Relaxed point defects in Hg2ZnS3 (Cmc21)

Each is one defect in a periodic cell, named by the atoms that it adds and removes. Nearby atoms may have rearranged, and its site needn't be the most stable one. Unless it was free, the lattice is the bulk crystal's, which may come from another functional.

One interstitial Zn atom (Hg16S24Zn9, charge +2), loosely relaxed in r2SCAN:
49
Lattice="0 7.0347 -6.6259 0 7.0347 6.6259 12.163 0 0" pbc="T T T"
S 6.066 8.047 -4.348
S 4.235 4.817 -4.151
S 1.9 8.333 -4.111
S 10.29 8.338 -3.976
S 7.995 4.683 -3.829
Hg 10.258 5.842 -3.645
Hg 8.003 9.329 -3.474
Zn 0.049 9.504 -3.36
Hg 2.074 5.913 -3.331
Zn 6.064 5.96 -3.322
Hg 4.09 9.378 -3.308
S 0.082 2.496 -1.063
S 6.084 6.053 -0.989
S 0.148 9.63 -1.027
S 8.057 2.223 -0.758
S 4.249 2.29 -0.811
S 1.989 5.791 -0.795
S 4.231 9.294 -0.771
S 7.912 9.402 -0.848
S 1.945 12.869 -0.813
Hg 8.155 4.709 -0.646
S 10.361 5.916 -0.635
Hg 10.188 8.677 -0.187
S 10.314 12.849 -0.175
Zn 6.096 1.14 -0.054
Zn 0.14 4.6 -0.138
Hg 4.08 11.73 -0.091
Hg 2.081 1.212 -0.021
Hg 4.143 4.673 0.03
Hg 2.044 8.19 0.003
Zn 6.114 8.155 -0.023
Zn 0.177 11.684 0.045
Hg 10.332 1.406 0.077
Hg 7.64 11.65 0.364
Zn 10.323 5.965 1.729
S 12.134 4.582 2.242
S 6.081 8.057 2.302
S 8.131 4.877 2.44
S 10.345 8.186 2.418
S 0.115 11.522 2.388
S 1.971 8.291 2.531
S 4.219 4.773 2.562
Zn 6.089 5.938 3.227
Zn 0.053 9.349 3.238
Hg 1.966 5.861 3.254
Hg 8.145 9.062 3.312
Hg 4.127 9.457 3.274
Hg 9.371 5.407 4.391
S 6.12 6.06 5.589

S in place of one Zn atom (Hg16S25Zn7, charge +4), loosely relaxed in r2SCAN:
48
Lattice="0 7.0347 -6.6259 0 7.0347 6.6259 12.163 0 0" pbc="T T T"
S 6.093 8.037 -4.309
S 7.937 4.822 -4.09
S 10.483 8.419 -4.126
S 4.213 4.8 -4.036
S 1.647 8.422 -4.044
S 12.137 9.436 -3.658
Zn 6.079 5.96 -3.256
Hg 10.137 5.436 -3.16
Hg 7.823 9.5 -3.173
Hg 1.984 5.388 -3.142
Hg 4.44 9.534 -3.137
S 12.146 2.452 -1.063
S 6.092 6.054 -0.951
S 0.053 9.594 -0.961
S 7.944 2.296 -0.773
S 4.17 2.248 -0.737
S 1.894 5.72 -0.665
S 10.298 5.8 -0.702
S 4.186 9.292 -0.689
S 7.993 9.253 -0.708
S 10.242 12.806 -0.681
S 1.942 12.834 -0.642
Hg 10.103 1.203 -0.209
Hg 1.973 1.238 -0.084
Zn 12.141 4.548 -0.133
Hg 1.97 8.175 -0.117
Hg 10.272 8.293 -0.093
Zn 6.078 1.11 -0.028
Hg 4.196 4.676 -0.042
Hg 8.054 4.724 -0.037
Zn 0.014 11.724 -0.046
Hg 4.193 11.742 0.043
Hg 7.984 11.695 -0.029
Zn 6.079 8.136 0.052
S 0.001 4.301 2.318
S 12.149 11.517 2.302
S 6.068 8.039 2.368
S 4.171 4.775 2.532
S 7.971 4.773 2.523
S 1.885 8.302 2.477
S 10.229 8.299 2.477
Zn 12.134 9.356 3.216
Zn 6.07 5.913 3.291
Hg 4.115 9.368 3.304
Hg 7.998 9.412 3.267
Hg 2.307 6.103 3.539
Hg 9.876 6.06 3.487
S 6.089 6.035 5.627

S in place of one Zn atom (Hg16S25Zn7, charge +2), loosely relaxed in r2SCAN:
48
Lattice="0 7.0347 -6.6259 0 7.0347 6.6259 12.163 0 0" pbc="T T T"
S 6.116 8.018 -4.309
S 10.374 8.374 -4.26
S 12.142 4.578 -4.194
S 1.627 8.439 -4.223
S 4.212 4.786 -4.078
S 7.997 4.825 -4.081
S 12.147 9.422 -3.625
Zn 6.098 5.917 -3.296
Hg 10.156 5.776 -3.176
Hg 8.012 9.408 -3.246
Hg 4.428 9.505 -3.169
Hg 2.027 5.496 -3.115
S 12.122 2.518 -1.057
S 6.089 6.037 -0.978
S 7.934 2.287 -0.763
S 4.194 2.263 -0.748
S 1.913 5.809 -0.656
S 10.27 5.843 -0.681
S 4.176 9.266 -0.712
S 7.993 9.265 -0.74
S 0.019 9.594 -0.699
S 1.896 12.79 -0.674
S 10.278 12.753 -0.704
Hg 10.117 1.142 -0.281
Hg 1.963 1.206 -0.28
Zn 12.159 4.616 -0.134
Zn 6.075 1.105 -0.029
Hg 4.144 4.694 -0.046
Hg 8.07 4.718 -0.045
Zn 6.092 8.142 -0.003
Hg 4.149 11.729 -0.022
Hg 8.015 11.71 -0.021
Hg 1.928 8.28 0.072
Hg 10.235 8.311 0.06
Zn 0.016 11.693 0.118
S 12.118 4.391 2.238
S 6.097 8.038 2.327
S 7.95 4.747 2.527
S 4.17 4.769 2.531
S 1.898 8.236 2.64
S 10.24 8.246 2.62
Zn 12.142 9.413 3.236
Zn 6.074 5.924 3.286
Hg 4.138 9.348 3.294
Hg 8.035 9.411 3.292
Hg 2.072 5.844 3.438
Hg 10.013 5.872 3.418
S 6.085 6.03 5.623

S in place of one Zn atom (Hg16S25Zn7, charge +3, atomic moments summing to 0.7 μB), loosely relaxed in r2SCAN:
48
Lattice="0 7.0347 -6.6259 0 7.0347 6.6259 12.163 0 0" pbc="T T T"
S 6.097 8.027 -4.317
S 10.448 8.421 -4.164
S 4.209 4.799 -4.058
S 7.95 4.808 -4.089
S 1.641 8.436 -4.095
S 12.122 9.456 -3.621
Zn 6.084 5.944 -3.273
Hg 10.138 5.507 -3.152
Hg 4.405 9.513 -3.177
Hg 7.881 9.468 -3.214
Hg 1.997 5.461 -3.139
S 12.147 2.485 -1.075
S 6.09 6.044 -0.966
S 7.95 2.277 -0.766
S 0.039 9.585 -0.783
S 4.181 2.247 -0.749
S 1.897 5.747 -0.67
S 10.284 5.802 -0.689
S 4.192 9.289 -0.718
S 7.986 9.266 -0.732
S 1.926 12.832 -0.654
S 10.251 12.796 -0.694
Hg 10.139 1.198 -0.204
Hg 1.964 1.246 -0.106
Zn 12.148 4.565 -0.114
Hg 4.172 4.676 -0.052
Hg 1.996 8.194 -0.057
Zn 6.078 1.103 -0.037
Hg 8.046 4.707 -0.044
Zn 6.084 8.136 0.017
Hg 10.218 8.274 -0.038
Zn 0.012 11.74 0.01
Hg 4.172 11.74 0.016
Hg 7.997 11.714 -0.025
S 12.142 4.346 2.287
S 6.075 8.037 2.338
S 12.149 11.555 2.341
S 4.175 4.773 2.522
S 7.966 4.766 2.521
S 1.898 8.279 2.52
S 10.241 8.282 2.527
Zn 12.152 9.377 3.218
Zn 6.074 5.919 3.282
Hg 4.125 9.365 3.302
Hg 8.009 9.39 3.286
Hg 2.237 6.015 3.51
Hg 9.943 5.985 3.456
S 6.086 6.029 5.617

S in place of one Zn atom (Hg16S25Zn7, charge +1, atomic moments summing to 0.7 μB), loosely relaxed in r2SCAN:
48
Lattice="0 7.0347 -6.6259 0 7.0347 6.6259 12.163 0 0" pbc="T T T"
S 6.007 7.996 -4.309
S 12.052 4.527 -4.236
S 1.934 8.71 -4.249
S 7.899 4.695 -4.067
S 4.194 4.788 -4.094
S 10.156 8.182 -4.032
S 0.344 9.797 -3.698
Zn 6.077 5.904 -3.29
Hg 8.023 9.248 -3.311
Hg 1.955 5.398 -3.223
Hg 10.015 5.834 -3.246
Hg 4.295 9.448 -3.167
S 12.042 2.482 -0.992
S 6.088 6.014 -0.97
S 4.189 2.278 -0.781
S 1.924 5.834 -0.77
S 7.937 9.28 -0.753
S 12.095 9.526 -0.818
S 7.94 2.237 -0.749
S 10.241 5.754 -0.705
S 4.172 9.275 -0.68
S 1.887 12.798 -0.656
S 10.282 12.766 -0.728
Hg 1.936 1.238 -0.274
Zn 0.026 4.635 -0.189
Zn 6.052 1.108 -0.019
Hg 4.107 4.706 0
Hg 8.041 4.663 0.003
Zn 6.088 8.122 0.001
Hg 10.13 8.213 -0.022
Hg 1.892 8.317 0.024
Hg 8.061 11.705 0.009
Hg 4.162 11.754 -0.044
Hg 10.066 1.105 0.112
Zn 12.149 11.621 0.057
S 0.218 4.705 2.198
S 6.11 8.006 2.327
S 7.975 4.685 2.566
S 4.24 4.794 2.563
S 10.262 8.211 2.56
S 1.904 8.352 2.606
Zn 6.144 5.909 3.304
Hg 8.082 9.308 3.336
Hg 4.2 9.365 3.27
Zn 12.098 9.404 3.298
Hg 10.031 5.852 3.406
Hg 2.22 6.008 3.465
S 6.111 6.03 5.637

Hg in place of one S atom (Hg17S23Zn8, charge -2), loosely relaxed in r2SCAN:
48
Lattice="0 7.0347 -6.6259 0 7.0347 6.6259 12.163 0 0" pbc="T T T"
S 5.964 8.08 -4.297
S 10.099 8.27 -4.069
S 7.937 4.79 -4.044
S 3.964 5.07 -3.913
Hg 10.256 5.747 -3.413
Hg 7.835 9.413 -3.4
Zn 6.022 5.973 -3.349
Hg 1.212 6.92 -3.188
Zn 12.028 9.236 -3.233
Hg 3.79 9.516 -2.642
S 11.98 2.581 -1.199
S 1.883 12.405 -1.059
S 6.092 6.063 -0.978
S 4.238 2.18 -0.897
S 0.042 9.42 -0.931
S 10.299 5.725 -0.799
S 8.014 9.318 -0.796
S 10.279 12.812 -0.779
S 8.004 2.289 -0.708
S 1.99 5.672 -0.729
Hg 1.548 0.642 -0.178
S 4.295 9.407 -0.246
Zn 0.066 4.579 -0.067
Hg 10.17 8.142 -0.101
Zn 12.101 11.554 -0.05
Zn 6.089 1.167 0.009
Hg 10.249 1.235 0.005
Hg 4.168 4.49 0.035
Hg 8.034 4.755 -0.012
Hg 8.061 11.733 0.031
Hg 2.093 8.021 0.105
Zn 6.201 8.128 0.065
Hg 4.078 12.048 0.243
Hg 2.419 2.104 1.818
S 0.045 11.537 2.23
S 0.111 4.315 2.301
S 6.215 8.161 2.399
S 4.434 4.925 2.523
S 10.29 8.181 2.48
S 8.065 4.837 2.577
S 1.954 8.348 2.635
Hg 2.173 5.868 3.045
Zn 12.125 9.44 3.133
Hg 4.253 9.679 3.241
Hg 10.378 5.736 3.28
Zn 6.215 6.066 3.339
Hg 8.222 9.402 3.375
S 6.123 6.049 5.679

Hg in place of one S atom (Hg17S23Zn8, charge -4), loosely relaxed in r2SCAN:
48
Lattice="0 7.0347 -6.6259 0 7.0347 6.6259 12.163 0 0" pbc="T T T"
Hg 2.025 7.282 -6.252
S 6.354 7.928 -4.494
S 8.059 4.793 -4.039
S 4.11 4.971 -3.988
S 10.052 8.403 -4.026
Zn 6.127 5.912 -3.395
Hg 10.381 5.926 -3.434
Hg 1.074 7.108 -3.338
Zn 12 9.466 -3.263
Hg 7.74 9.518 -3.248
Hg 3.804 8.033 -3.076
S 1.928 11.678 -1.331
S 0.154 2.539 -1.021
S 6.096 6.089 -1.023
S 12.024 9.384 -0.911
S 4.283 2.289 -0.827
S 8.13 2.253 -0.769
S 10.205 5.637 -0.824
S 1.85 5.75 -0.772
S 7.982 9.371 -0.711
S 10.301 12.902 -0.657
S 4.274 9.345 -0.565
Zn 6.157 1.203 -0.127
Hg 10.106 8.009 -0.065
Zn 12.14 11.572 -0.083
Zn 12.16 4.62 0.02
Hg 4.032 4.683 0.032
Hg 7.903 4.658 -0.004
Hg 2.105 8.135 -0.044
Zn 6.11 8.175 0.022
Hg 8.031 11.869 0.036
Hg 10.474 1.376 0.111
Hg 4.05 11.827 0.144
Hg 2.238 2.803 1.93
S 0.057 11.531 2.224
S 12.007 4.566 2.362
S 6.196 8.101 2.36
S 4.277 4.901 2.544
S 10.302 8.325 2.518
S 8.008 4.869 2.563
S 1.946 8.459 2.555
Zn 6.101 5.981 3.271
Hg 8.135 9.424 3.319
Zn 12.151 9.522 3.311
Hg 4.297 9.619 3.3
Hg 10.235 5.953 3.43
Hg 2.187 6.241 3.473
S 6.076 6.064 5.606

Hg in place of one S atom (Hg17S23Zn8, charge -1, atomic moments summing to 0.6 μB), loosely relaxed in r2SCAN:
48
Lattice="0 7.0347 -6.6259 0 7.0347 6.6259 12.163 0 0" pbc="T T T"
S 6.148 7.976 -4.338
S 7.931 4.748 -4.053
S 10.109 8.232 -4.062
S 3.966 5.011 -3.945
Hg 10.196 5.706 -3.35
Zn 6.009 5.861 -3.338
Hg 7.979 9.429 -3.327
Zn 11.95 9.246 -3.157
Hg 1.122 6.89 -3.131
Hg 4.403 9.426 -3.093
S 12.095 2.539 -1.072
S 6.077 6.043 -0.991
S 4.312 2.264 -0.926
S 0.027 9.542 -0.885
S 7.992 9.293 -0.758
S 1.899 12.671 -0.824
S 8.015 2.281 -0.738
S 1.921 5.707 -0.71
S 10.283 5.735 -0.745
S 10.261 12.814 -0.746
S 4.192 9.333 -0.579
Hg 2.02 1.074 -0.526
Zn 6.121 1.127 -0.042
Hg 10.225 1.208 -0.007
Zn 0.031 4.607 0.011
Hg 4.098 4.621 -0.003
Hg 8.026 4.742 -0.01
Zn 6.109 8.143 0.002
Hg 10.193 8.174 -0.033
Hg 8.057 11.729 0.015
Zn 12.119 11.675 0.04
Hg 1.996 8.089 0.103
Hg 4.148 11.828 0.203
Hg 2.197 2.114 1.987
S 6.137 8.106 2.335
S 0.049 11.545 2.32
S 0.011 4.332 2.369
S 4.335 4.879 2.544
S 10.305 8.225 2.539
S 8.014 4.826 2.574
S 1.951 8.261 2.658
Hg 4.194 9.61 3.103
Hg 2.039 5.725 3.224
Zn 0.008 9.439 3.208
Hg 10.274 5.802 3.319
Zn 6.157 6.024 3.325
Hg 8.142 9.349 3.328
S 6.102 6.029 5.653

Zn in place of one S atom (Hg16S23Zn9, charge +4), relaxed in r2SCAN:
48
Lattice="0 7.0347 -6.6259 0 7.0347 6.6259 12.163 0 0" pbc="T T T"
S 5.979 7.898 -4.296
S 10.295 8.19 -4.15
S 4.331 4.689 -4.005
S 1.979 8.2 -4.045
Zn 0.049 9.322 -3.922
S 8.101 4.737 -3.722
Hg 7.989 9.158 -3.725
Hg 2.156 5.769 -3.338
Hg 4.117 9.392 -3.325
Hg 10.449 5.855 -3.208
Zn 6.111 5.893 -3.103
Zn 8.673 11.375 -1.666
S 0.054 2.469 -1.023
S 8.023 9.328 -0.932
S 10.286 12.747 -0.865
S 4.207 2.25 -0.771
S 1.932 5.696 -0.808
S 6.102 6.069 -0.817
S 4.23 9.337 -0.77
S 1.911 12.8 -0.759
S 10.336 5.762 -0.675
S 7.945 2.198 -0.647
Hg 8.089 4.659 -0.276
Hg 10.22 1.23 -0.138
Zn 6 1.074 -0.001
Hg 2.053 1.201 0.004
Zn 0.074 4.574 -0.021
Hg 4.124 4.629 0.014
Zn 6.121 8.256 -0.014
Hg 3.978 11.694 0.136
Hg 2.474 7.873 0.168
Hg 9.762 8.029 0.208
Zn 0.001 12.105 0.191
Hg 7.409 12.156 0.699
S 0.231 4.486 2.3
S 6.131 7.986 2.301
S 0.114 11.533 2.352
S 4.337 4.732 2.55
S 1.951 8.229 2.573
S 10.273 8.388 2.599
S 8.224 4.715 2.736
Hg 10.672 6.022 3.128
Zn 6.252 5.843 3.188
Hg 4.156 9.29 3.325
Zn 0.094 9.403 3.262
Hg 2.234 5.823 3.355
Hg 7.947 9.226 3.436
S 6.021 5.997 5.592
